Relaxed structures from a DFT study of Se on Ir's site at the coherent twin boundary on (111) in Ir (Fm-3m)

They can include metastable forms and reference structures, such as a clean host or a free molecule. Learned potentials proposed many of the starting structures, and made any amorphous part.

A guest at one site (Ir191Se), relaxed in r2SCAN:
192
Lattice="8.1569 -4.7094 0 0 9.4187 0 0 0 35.5277" pbc="T T T"
Ir 5.438 -3.14 2.209
Ir 1.36 -0.783 2.21
Ir 4.078 -0.783 2.21
Ir 6.8 -0.786 2.218
Ir 0.002 1.569 2.21
Ir 2.719 1.57 2.214
Ir 5.436 1.569 2.21
Ir 1.361 3.923 2.21
Ir 4.077 3.923 2.21
Ir 6.795 3.923 2.218
Ir 0 6.279 2.209
Ir 2.719 6.282 2.218
Ir 6.8 -3.921 4.436
Ir 5.434 -1.569 4.436
Ir 8.147 -1.564 4.419
Ir 1.359 0.785 4.436
Ir 4.079 0.785 4.436
Ir 6.795 0.788 4.436
Ir 2.719 3.14 4.436
Ir 5.448 3.146 4.419
Ir 1.358 5.49 4.436
Ir 4.08 5.49 4.436
Ir 0.004 7.85 4.436
Ir 2.719 7.837 4.419
Ir 6.796 -2.354 6.641
Ir 2.719 -0.019 6.632
Ir 8.155 0.001 6.641
Ir 1.343 2.364 6.632
Ir 4.095 2.364 6.632
Ir 6.799 2.356 6.641
Ir 5.44 4.71 6.641
Ir 1.359 7.062 6.641
Ir 4.079 7.062 6.641
Ir 0.014 0.008 6.656
Ir 5.424 0.008 6.656
Ir 2.719 4.693 6.656
Ir 5.438 -3.14 8.878
Ir 8.119 -3.144 8.878
Ir 4.101 -0.816 8.878
Ir 6.803 -0.788 8.878
Se 2.719 1.57 8.878
Ir 5.476 1.566 8.878
Ir 6.791 3.921 8.878
Ir 1.344 3.959 8.878
Ir 4.094 3.959 8.878
Ir 0 6.279 8.878
Ir 2.719 6.286 8.878
Ir 1.337 8.603 8.878
Ir 6.796 -2.354 11.116
Ir 0.014 0.008 11.101
Ir 2.719 -0.019 11.124
Ir 5.424 0.008 11.101
Ir 8.155 0.001 11.116
Ir 1.343 2.364 11.124
Ir 4.095 2.364 11.124
Ir 6.799 2.356 11.116
Ir 2.719 4.693 11.101
Ir 5.44 4.71 11.116
Ir 1.359 7.062 11.116
Ir 4.079 7.062 11.116
Ir 6.8 -3.921 13.321
Ir 5.434 -1.569 13.321
Ir 8.147 -1.564 13.338
Ir 1.359 0.785 13.321
Ir 4.079 0.785 13.321
Ir 6.795 0.788 13.321
Ir 2.719 3.14 13.321
Ir 5.448 3.146 13.338
Ir 1.358 5.49 13.321
Ir 4.08 5.49 13.321
Ir 0.004 7.85 13.321
Ir 2.719 7.837 13.338
Ir 5.438 -3.14 15.548
Ir 1.36 -0.783 15.547
Ir 4.078 -0.783 15.547
Ir 6.8 -0.786 15.539
Ir 0.002 1.569 15.547
Ir 2.719 1.57 15.543
Ir 5.436 1.569 15.547
Ir 1.361 3.923 15.547
Ir 4.077 3.923 15.547
Ir 6.795 3.923 15.539
Ir 0 6.279 15.548
Ir 2.719 6.282 15.539
Ir 6.796 -2.354 17.766
Ir 2.719 0 17.765
Ir 5.44 -0.001 17.762
Ir 8.156 0.001 17.766
Ir 1.359 2.355 17.765
Ir 4.079 2.355 17.765
Ir 6.798 2.355 17.766
Ir 2.719 4.711 17.762
Ir 5.439 4.71 17.766
Ir 8.155 4.708 17.762
Ir 1.359 7.063 17.766
Ir 4.078 7.063 17.766
Ir 6.797 -3.924 19.983
Ir 2.719 -1.569 19.984
Ir 5.438 -1.57 19.983
Ir 1.361 0.786 19.985
Ir 4.077 0.786 19.985
Ir 6.797 0.785 19.983
Ir 0 3.139 19.984
Ir 2.719 3.138 19.985
Ir 5.438 3.139 19.984
Ir 1.359 5.494 19.983
Ir 4.079 5.494 19.983
Ir 0 7.849 19.983
Ir 5.438 -3.14 22.207
Ir 1.359 -0.785 22.206
Ir 4.079 -0.785 22.206
Ir 6.797 -0.785 22.205
Ir 0 1.57 22.206
Ir 2.719 1.57 22.208
Ir 5.438 1.57 22.206
Ir 1.359 3.925 22.206
Ir 4.078 3.925 22.206
Ir 6.798 3.925 22.205
Ir 0 6.279 22.207
Ir 2.719 6.279 22.205
Ir 4.078 -2.355 24.414
Ir 6.797 -2.354 24.414
Ir -0.001 0 24.414
Ir 2.719 0 24.413
Ir 5.439 0 24.414
Ir 1.36 2.354 24.413
Ir 4.078 2.354 24.413
Ir 6.797 2.355 24.414
Ir 0 4.709 24.414
Ir 2.719 4.71 24.414
Ir 5.438 4.709 24.414
Ir 1.36 7.064 24.414
Ir 6.797 -3.924 26.642
Ir 2.719 -1.569 26.642
Ir 5.438 -1.57 26.642
Ir 1.36 0.785 26.642
Ir 4.078 0.785 26.642
Ir 6.798 0.785 26.642
Ir 0 3.139 26.642
Ir 2.719 3.139 26.642
Ir 5.438 3.139 26.642
Ir 1.359 5.495 26.642
Ir 4.079 5.495 26.642
Ir 0 7.849 26.642
Ir 4.078 -2.355 28.871
Ir 6.797 -2.354 28.871
Ir -0.001 0 28.87
Ir 2.719 0 28.871
Ir 5.439 0 28.87
Ir 1.36 2.354 28.871
Ir 4.078 2.354 28.871
Ir 6.797 2.355 28.871
Ir 0 4.709 28.871
Ir 2.719 4.71 28.87
Ir 5.438 4.709 28.871
Ir 1.36 7.064 28.871
Ir 5.438 -3.14 31.078
Ir 1.359 -0.785 31.079
Ir 4.079 -0.785 31.079
Ir 6.797 -0.785 31.08
Ir 0 1.57 31.079
Ir 2.719 1.57 31.077
Ir 5.438 1.57 31.079
Ir 1.359 3.925 31.079
Ir 4.078 3.925 31.079
Ir 6.798 3.925 31.08
Ir 0 6.279 31.078
Ir 2.719 6.279 31.08
Ir 6.797 -3.924 33.301
Ir 2.719 -1.569 33.301
Ir 5.438 -1.57 33.301
Ir 1.361 0.786 33.3
Ir 4.077 0.786 33.3
Ir 6.797 0.785 33.301
Ir 0 3.139 33.301
Ir 2.719 3.138 33.3
Ir 5.438 3.139 33.301
Ir 1.359 5.494 33.301
Ir 4.079 5.494 33.301
Ir 0 7.849 33.301
Ir 6.796 -2.354 35.519
Ir 2.719 0 35.52
Ir 5.44 -0.001 35.523
Ir 8.156 0.001 35.519
Ir 1.359 2.355 35.52
Ir 4.079 2.355 35.52
Ir 6.798 2.355 35.519
Ir 2.719 4.711 35.523
Ir 5.439 4.71 35.519
Ir 8.155 4.708 35.523
Ir 1.359 7.063 35.519
Ir 4.078 7.063 35.519

A guest at one site (Ir191Se), relaxed in r2SCAN:
192
Lattice="8.1569 -4.7094 0 0 9.4187 0 0 0 35.5277" pbc="T T T"
Ir 5.427 -3.133 2.191
Ir 1.362 -0.786 2.206
Ir 4.077 -0.783 2.213
Ir 6.797 -0.787 2.213
Ir 0 1.572 2.206
Ir 2.73 1.576 2.191
Ir 5.44 1.571 2.213
Ir 1.36 3.922 2.213
Ir 4.08 3.926 2.213
Ir 6.795 3.923 2.206
Ir 0 6.266 2.191
Ir 2.717 6.28 2.213
Ir 6.767 -3.907 4.406
Ir 5.436 -1.566 4.433
Ir 1.39 0.803 4.406
Ir 4.083 0.785 4.433
Ir 6.795 0.781 4.433
Ir 2.721 3.143 4.433
Ir 1.362 5.491 4.433
Ir 4.074 5.494 4.433
Ir 0 7.813 4.406
Ir 2.715 -1.567 4.45
Ir 0 3.135 4.45
Ir 5.442 3.142 4.45
Se 0 0 6.411
Ir 5.438 0 6.647
Ir 2.719 4.709 6.647
Ir 4.083 -2.357 6.654
Ir 6.789 -2.331 6.663
Ir 2.744 -0.005 6.663
Ir 6.781 2.336 6.663
Ir 1.367 2.379 6.663
Ir 4.074 2.352 6.654
Ir 0 4.715 6.654
Ir 5.413 4.704 6.663
Ir 1.376 7.045 6.663
Ir 5.459 -3.152 8.88
Ir 1.377 -0.795 8.92
Ir 4.079 -0.782 8.887
Ir 6.795 -0.786 8.887
Ir 0 1.59 8.92
Ir 2.698 1.557 8.88
Ir 5.44 1.568 8.887
Ir 1.362 3.924 8.887
Ir 4.078 3.927 8.887
Ir 6.78 3.914 8.92
Ir 0 6.304 8.88
Ir 2.717 6.277 8.887
Ir 4.079 -2.355 11.116
Ir 6.793 -2.353 11.124
Ir 0 0 11.096
Ir 2.722 0.003 11.124
Ir 5.438 0 11.115
Ir 1.364 2.356 11.124
Ir 4.078 2.355 11.116
Ir 6.798 2.35 11.124
Ir 0 4.71 11.116
Ir 2.719 4.709 11.115
Ir 5.434 4.712 11.124
Ir 1.359 7.06 11.124
Ir 6.799 -3.925 13.325
Ir 2.72 -1.571 13.329
Ir 5.439 -1.57 13.324
Ir 1.358 0.784 13.325
Ir 4.078 0.785 13.324
Ir 6.798 0.786 13.324
Ir 0 3.141 13.329
Ir 2.718 3.139 13.324
Ir 5.436 3.139 13.329
Ir 1.359 5.495 13.324
Ir 4.079 5.494 13.324
Ir 0 7.85 13.325
Ir 5.437 -3.139 15.548
Ir 1.36 -0.785 15.546
Ir 4.079 -0.784 15.548
Ir 6.797 -0.785 15.548
Ir 0 1.57 15.546
Ir 2.72 1.57 15.548
Ir 5.438 1.569 15.548
Ir 1.36 3.925 15.548
Ir 4.078 3.925 15.548
Ir 6.797 3.924 15.546
Ir 0 6.278 15.548
Ir 2.719 6.278 15.548
Ir 4.079 -2.355 17.764
Ir 6.798 -2.355 17.767
Ir 0 0 17.765
Ir 2.718 0 17.767
Ir 5.438 0 17.765
Ir 1.359 2.354 17.767
Ir 4.078 2.354 17.764
Ir 6.798 2.355 17.767
Ir 0 4.71 17.764
Ir 2.719 4.709 17.765
Ir 5.439 4.71 17.767
Ir 1.359 7.065 17.767
Ir 6.797 -3.924 19.985
Ir 2.719 -1.57 19.985
Ir 5.438 -1.569 19.985
Ir 1.36 0.785 19.985
Ir 4.079 0.785 19.985
Ir 6.797 0.784 19.985
Ir 0 3.14 19.985
Ir 2.719 3.14 19.985
Ir 5.438 3.139 19.985
Ir 1.36 5.494 19.985
Ir 4.078 5.494 19.985
Ir 0 7.849 19.985
Ir 5.438 -3.14 22.206
Ir 1.359 -0.785 22.207
Ir 4.079 -0.785 22.206
Ir 6.797 -0.785 22.206
Ir 0 1.569 22.207
Ir 2.719 1.57 22.206
Ir 5.438 1.57 22.206
Ir 1.359 3.925 22.206
Ir 4.078 3.924 22.206
Ir 6.798 3.925 22.207
Ir 0 6.28 22.206
Ir 2.719 6.279 22.206
Ir 4.078 -2.355 24.413
Ir 6.797 -2.354 24.414
Ir 0 0 24.413
Ir 2.719 0 24.414
Ir 5.438 0 24.414
Ir 1.36 2.355 24.414
Ir 4.079 2.355 24.413
Ir 6.797 2.354 24.414
Ir 0 4.709 24.413
Ir 2.719 4.709 24.414
Ir 5.438 4.709 24.414
Ir 1.36 7.064 24.414
Ir 6.798 -3.925 26.641
Ir 2.719 -1.57 26.642
Ir 5.438 -1.57 26.641
Ir 1.359 0.785 26.641
Ir 4.078 0.785 26.641
Ir 6.798 0.785 26.641
Ir 0 3.14 26.642
Ir 2.719 3.139 26.641
Ir 5.437 3.139 26.642
Ir 1.359 5.494 26.641
Ir 4.079 5.494 26.641
Ir 0 7.849 26.641
Ir 4.078 -2.354 28.869
Ir 6.798 -2.354 28.869
Ir 0 0 28.867
Ir 2.719 0 28.869
Ir 5.438 0 28.869
Ir 1.359 2.355 28.869
Ir 4.079 2.355 28.869
Ir 6.797 2.355 28.869
Ir 0 4.709 28.869
Ir 2.719 4.709 28.869
Ir 5.438 4.709 28.869
Ir 1.36 7.064 28.869
Ir 5.438 -3.14 31.076
Ir 1.358 -0.784 31.076
Ir 4.078 -0.785 31.077
Ir 6.797 -0.785 31.077
Ir 0 1.568 31.076
Ir 2.719 1.57 31.076
Ir 5.438 1.57 31.077
Ir 1.36 3.924 31.077
Ir 4.079 3.925 31.077
Ir 6.799 3.925 31.076
Ir 0 6.279 31.076
Ir 2.718 6.279 31.077
Ir 6.797 -3.924 33.298
Ir 2.72 -1.57 33.3
Ir 5.437 -1.57 33.297
Ir 1.359 0.785 33.298
Ir 4.079 0.785 33.297
Ir 6.798 0.784 33.297
Ir 0 3.141 33.3
Ir 2.72 3.14 33.297
Ir 5.437 3.139 33.3
Ir 1.359 5.494 33.297
Ir 4.078 5.495 33.297
Ir 0 7.849 33.298
Ir 4.077 -2.354 35.519
Ir 6.799 -2.355 35.516
Ir 0 0 35.517
Ir 2.718 -0.001 35.516
Ir 5.438 0 35.516
Ir 1.358 2.355 35.516
Ir 4.08 2.355 35.519
Ir 6.797 2.356 35.516
Ir 0 4.708 35.519
Ir 2.719 4.709 35.516
Ir 5.438 4.708 35.516
Ir 1.36 7.065 35.516

A guest at one site (Ir191Se), relaxed in r2SCAN:
192
Lattice="8.1569 -4.7094 0 0 9.4187 0 0 0 35.5277" pbc="T T T"
Ir 5.438 -3.139 2.209
Ir 8.146 -3.133 2.173
Ir 4.06 -0.775 2.216
Ir 6.796 -0.785 2.209
Ir 2.73 1.576 2.173
Ir 5.438 1.571 2.209
Ir 1.359 3.904 2.216
Ir 4.079 3.924 2.209
Ir 6.815 3.935 2.216
Ir 0.001 6.278 2.209
Ir 2.718 6.278 2.209
Ir 1.359 8.621 2.173
Ir 5.433 -1.567 4.436
Ir 8.139 -1.551 4.426
Ir 4.104 0.791 4.426
Ir 6.797 0.785 4.439
Ir 5.443 3.142 4.436
Ir 8.149 3.115 4.426
Ir 2.737 3.158 4.426
Ir 1.359 5.489 4.436
Ir 4.078 5.494 4.439
Ir 6.772 5.5 4.426
Ir 2.726 7.824 4.426
Se 1.359 0.785 4.694
Ir 6.803 -2.358 6.639
Ir 4.073 2.352 6.639
Ir 1.359 7.07 6.639
Ir 2.746 -0.016 6.682
Ir 5.442 0 6.654
Ir 8.155 0.003 6.654
Ir 1.359 2.386 6.682
Ir 6.796 2.351 6.654
Ir 2.721 4.712 6.654
Ir 5.434 4.71 6.654
Ir 8.129 4.693 6.682
Ir 4.08 7.061 6.654
Ir 8.155 -3.139 8.891
Ir 4.091 -0.792 8.907
Ir 6.8 -0.784 8.881
Ir 2.72 1.571 8.891
Ir 5.437 1.567 8.881
Ir 8.155 1.572 8.881
Ir 1.359 3.939 8.907
Ir 4.076 3.925 8.881
Ir 6.785 3.917 8.907
Ir 2.721 6.281 8.881
Ir 5.439 6.277 8.881
Ir 1.359 8.632 8.891
Ir 4.08 -2.356 11.118
Ir 6.798 -2.355 11.114
Ir -0.001 0 11.113
Ir 2.72 0 11.113
Ir 5.44 -0.001 11.118
Ir 1.359 2.356 11.113
Ir 4.078 2.354 11.114
Ir 6.796 2.353 11.118
Ir -0.001 4.712 11.118
Ir 2.72 4.712 11.118
Ir 5.436 4.709 11.118
Ir 1.359 7.065 11.114
Ir 6.797 -3.924 13.324
Ir 2.719 -1.57 13.324
Ir 5.438 -1.57 13.324
Ir 1.359 0.785 13.322
Ir 4.079 0.785 13.324
Ir 6.797 0.785 13.32
Ir 0 3.14 13.324
Ir 2.719 3.14 13.324
Ir 5.438 3.139 13.324
Ir 1.359 5.495 13.324
Ir 4.078 5.494 13.32
Ir 0 7.849 13.324
Ir 5.439 -3.139 15.545
Ir 1.359 -0.785 15.544
Ir 4.078 -0.785 15.545
Ir 6.797 -0.786 15.545
Ir 0 1.57 15.544
Ir 2.719 1.57 15.544
Ir 5.437 1.57 15.545
Ir 1.359 3.924 15.545
Ir 4.078 3.924 15.545
Ir 6.797 3.925 15.545
Ir 0.001 6.28 15.545
Ir 2.718 6.28 15.545
Ir 4.079 -2.355 17.762
Ir 6.797 -2.355 17.764
Ir 0 0 17.763
Ir 2.719 0 17.763
Ir 5.438 0 17.762
Ir 1.359 2.355 17.763
Ir 4.078 2.355 17.764
Ir 6.797 2.354 17.762
Ir 0 4.71 17.762
Ir 2.719 4.71 17.762
Ir 5.437 4.709 17.762
Ir 1.359 7.064 17.764
Ir 6.798 -3.924 19.982
Ir 2.719 -1.57 19.982
Ir 5.438 -1.57 19.983
Ir 1.359 0.785 19.982
Ir 4.078 0.785 19.982
Ir 6.797 0.785 19.981
Ir 0 3.139 19.982
Ir 2.719 3.139 19.982
Ir 5.438 3.14 19.983
Ir 1.359 5.494 19.983
Ir 4.078 5.494 19.981
Ir 0 7.849 19.982
Ir 5.438 -3.14 22.204
Ir 1.359 -0.785 22.204
Ir 4.079 -0.785 22.203
Ir 6.797 -0.785 22.204
Ir 0 1.57 22.204
Ir 2.719 1.57 22.204
Ir 5.438 1.57 22.204
Ir 1.359 3.925 22.203
Ir 4.078 3.924 22.204
Ir 6.797 3.924 22.203
Ir 0 6.279 22.204
Ir 2.719 6.279 22.204
Ir 4.079 -2.355 24.411
Ir 6.797 -2.354 24.411
Ir 0.001 0 24.41
Ir 2.718 0 24.41
Ir 5.438 0 24.411
Ir 1.359 2.354 24.41
Ir 4.079 2.355 24.411
Ir 6.797 2.355 24.411
Ir 0 4.709 24.411
Ir 2.719 4.709 24.411
Ir 5.438 4.709 24.411
Ir 1.359 7.063 24.411
Ir 6.797 -3.924 26.637
Ir 2.719 -1.57 26.637
Ir 5.437 -1.569 26.64
Ir 1.359 0.785 26.639
Ir 4.079 0.785 26.637
Ir 6.797 0.785 26.637
Ir 0 3.14 26.637
Ir 2.719 3.14 26.637
Ir 5.438 3.14 26.64
Ir 1.359 5.494 26.64
Ir 4.078 5.494 26.637
Ir 0 7.849 26.637
Ir 4.079 -2.355 28.867
Ir 6.797 -2.355 28.865
Ir 0.001 0.001 28.864
Ir 2.718 0.001 28.864
Ir 5.438 0 28.867
Ir 1.359 2.353 28.864
Ir 4.078 2.355 28.865
Ir 6.797 2.355 28.867
Ir 0 4.71 28.867
Ir 2.719 4.71 28.867
Ir 5.438 4.709 28.867
Ir 1.359 7.064 28.865
Ir 5.437 -3.139 31.073
Ir 1.359 -0.785 31.072
Ir 4.079 -0.785 31.074
Ir 6.796 -0.784 31.073
Ir 0 1.57 31.072
Ir 2.719 1.57 31.072
Ir 5.439 1.571 31.073
Ir 1.359 3.925 31.074
Ir 4.08 3.925 31.073
Ir 6.797 3.924 31.074
Ir 0 6.278 31.073
Ir 2.719 6.278 31.073
Ir 6.798 -3.925 33.29
Ir 2.719 -1.569 33.29
Ir 5.441 -1.572 33.304
Ir 1.359 0.785 33.296
Ir 4.078 0.784 33.29
Ir 6.797 0.785 33.296
Ir 0.001 3.139 33.29
Ir 2.718 3.139 33.29
Ir 5.435 3.138 33.304
Ir 1.359 5.498 33.304
Ir 4.078 5.494 33.296
Ir 0 7.85 33.29
Ir 6.788 -2.349 35.501
Ir 0 0 35.512
Ir 2.719 0 35.512
Ir 5.436 0.003 35.518
Ir 8.155 -0.003 35.518
Ir 1.359 2.355 35.512
Ir 4.088 2.36 35.501
Ir 6.801 2.355 35.518
Ir 2.72 4.706 35.518
Ir 5.44 4.712 35.518
Ir 1.359 7.053 35.501
Ir 4.075 7.064 35.518

A guest at one site (Ir191Se), relaxed in r2SCAN:
192
Lattice="8.1569 -4.7094 0 0 9.4187 0 0 0 35.5277" pbc="T T T"
Ir 0.006 0.003 0.007
Ir 5.432 0.003 0.007
Ir 2.719 4.703 0.007
Se 2.719 1.57 1.984
Ir 5.438 -3.14 2.217
Ir 8.13 -3.146 2.229
Ir 4.097 -0.805 2.229
Ir 6.802 -0.787 2.22
Ir 5.464 1.564 2.229
Ir 6.793 3.922 2.22
Ir 1.351 3.95 2.229
Ir 4.087 3.95 2.229
Ir 0 6.279 2.217
Ir 2.719 6.284 2.22
Ir 1.341 8.614 2.229
Ir 6.797 -3.925 4.448
Ir 5.439 -1.57 4.448
Ir 2.719 -1.549 4.439
Ir 6.798 0.784 4.448
Ir 0.018 3.129 4.439
Ir 5.42 3.129 4.439
Ir 1.36 5.495 4.448
Ir 4.078 5.495 4.448
Ir -0.001 7.849 4.448
Ir 1.346 0.777 4.483
Ir 4.092 0.777 4.483
Ir 2.719 3.155 4.483
Ir 4.079 -2.352 6.655
Ir 6.799 -2.357 6.655
Ir 2.719 0 6.662
Ir 5.449 -0.006 6.672
Ir 1.36 2.355 6.662
Ir 4.078 2.355 6.662
Ir 6.795 2.352 6.655
Ir 0.003 4.709 6.655
Ir 2.719 4.722 6.672
Ir 5.435 4.709 6.655
Ir 8.146 4.703 6.672
Ir 1.358 7.067 6.655
Ir 5.438 -3.14 8.886
Ir 1.36 -0.784 8.892
Ir 4.078 -0.784 8.892
Ir 6.794 -0.783 8.878
Ir 0.001 1.57 8.892
Ir 2.719 1.57 8.885
Ir 5.437 1.57 8.892
Ir 1.36 3.924 8.892
Ir 4.078 3.924 8.892
Ir 6.801 3.927 8.878
Ir 0 6.279 8.886
Ir 2.719 6.275 8.878
Ir 6.797 -2.353 11.113
Ir 0 0 11.117
Ir 2.719 0 11.116
Ir 5.438 0 11.117
Ir 8.155 0 11.113
Ir 1.359 2.355 11.116
Ir 4.079 2.355 11.116
Ir 6.798 2.356 11.113
Ir 2.719 4.71 11.117
Ir 5.44 4.709 11.113
Ir 1.361 7.062 11.113
Ir 4.077 7.062 11.113
Ir 6.797 -3.925 13.323
Ir 2.719 -1.57 13.321
Ir 5.439 -1.57 13.323
Ir 1.359 0.785 13.323
Ir 4.079 0.785 13.323
Ir 6.798 0.784 13.323
Ir 0 3.14 13.321
Ir 2.719 3.14 13.323
Ir 5.438 3.14 13.321
Ir 1.36 5.495 13.323
Ir 4.078 5.495 13.323
Ir -0.001 7.849 13.323
Ir 5.438 -3.14 15.545
Ir 1.36 -0.785 15.544
Ir 4.078 -0.785 15.544
Ir 6.797 -0.785 15.543
Ir 0 1.57 15.544
Ir 2.719 1.57 15.543
Ir 5.438 1.57 15.544
Ir 1.359 3.924 15.544
Ir 4.079 3.924 15.544
Ir 6.798 3.925 15.543
Ir 0 6.279 15.545
Ir 2.719 6.279 15.543
Ir 4.078 -2.354 17.762
Ir 6.798 -2.354 17.762
Ir 0 0 17.763
Ir 2.719 0 17.763
Ir 5.438 0 17.763
Ir 1.36 2.355 17.763
Ir 4.078 2.355 17.763
Ir 6.797 2.355 17.762
Ir 0 4.709 17.762
Ir 2.719 4.71 17.763
Ir 5.438 4.709 17.762
Ir 1.36 7.064 17.762
Ir 6.797 -3.925 19.981
Ir 2.719 -1.57 19.981
Ir 5.438 -1.57 19.981
Ir 1.359 0.785 19.981
Ir 4.079 0.785 19.981
Ir 6.797 0.784 19.981
Ir 0 3.14 19.981
Ir 2.719 3.14 19.981
Ir 5.438 3.14 19.981
Ir 1.36 5.494 19.981
Ir 4.078 5.494 19.981
Ir 0 7.849 19.981
Ir 5.438 -3.14 22.203
Ir 1.36 -0.785 22.203
Ir 4.078 -0.785 22.203
Ir 6.798 -0.785 22.203
Ir 0 1.57 22.203
Ir 2.719 1.57 22.203
Ir 5.438 1.57 22.203
Ir 1.359 3.924 22.203
Ir 4.079 3.924 22.203
Ir 6.797 3.924 22.203
Ir 0 6.279 22.203
Ir 2.719 6.279 22.203
Ir 4.078 -2.355 24.41
Ir 6.797 -2.354 24.41
Ir 0 0 24.411
Ir 2.719 0 24.409
Ir 5.438 0 24.411
Ir 1.36 2.355 24.409
Ir 4.078 2.355 24.409
Ir 6.798 2.355 24.41
Ir 0 4.709 24.41
Ir 2.719 4.71 24.411
Ir 5.438 4.709 24.41
Ir 1.36 7.064 24.41
Ir 6.798 -3.925 26.638
Ir 2.719 -1.569 26.637
Ir 5.438 -1.569 26.638
Ir 1.36 0.785 26.638
Ir 4.077 0.785 26.638
Ir 6.797 0.785 26.638
Ir 0 3.139 26.637
Ir 2.719 3.138 26.638
Ir 5.438 3.139 26.637
Ir 1.36 5.494 26.638
Ir 4.078 5.494 26.638
Ir 0 7.849 26.638
Ir 4.079 -2.355 28.865
Ir 6.797 -2.355 28.865
Ir 2.719 0 28.865
Ir 5.439 -0.001 28.868
Ir 1.359 2.355 28.865
Ir 4.078 2.355 28.865
Ir 6.798 2.355 28.865
Ir 0 4.71 28.865
Ir 2.719 4.711 28.868
Ir 5.438 4.71 28.865
Ir 8.156 4.709 28.868
Ir 1.359 7.064 28.865
Ir 5.438 -3.14 31.073
Ir 1.359 -0.784 31.072
Ir 4.079 -0.784 31.072
Ir 6.797 -0.784 31.075
Ir 0.001 1.569 31.072
Ir 2.719 1.57 31.073
Ir 5.437 1.569 31.072
Ir 1.361 3.924 31.072
Ir 4.077 3.924 31.072
Ir 6.798 3.925 31.075
Ir 0 6.279 31.073
Ir 2.719 6.278 31.075
Ir 6.799 -3.923 33.301
Ir 5.436 -1.569 33.301
Ir 8.145 -1.563 33.277
Ir 1.357 0.783 33.292
Ir 4.081 0.783 33.292
Ir 6.796 0.787 33.301
Ir 2.719 3.142 33.292
Ir 5.45 3.146 33.277
Ir 1.359 5.492 33.301
Ir 4.079 5.492 33.301
Ir 0.002 7.85 33.301
Ir 2.719 7.835 33.277
Ir 6.794 -2.355 35.518
Ir 2.719 -0.033 35.489
Ir 8.155 0.003 35.518
Ir 1.331 2.371 35.489
Ir 4.107 2.371 35.489
Ir 6.801 2.355 35.518
Ir 5.44 4.712 35.518
Ir 1.358 7.061 35.518
Ir 4.08 7.061 35.518
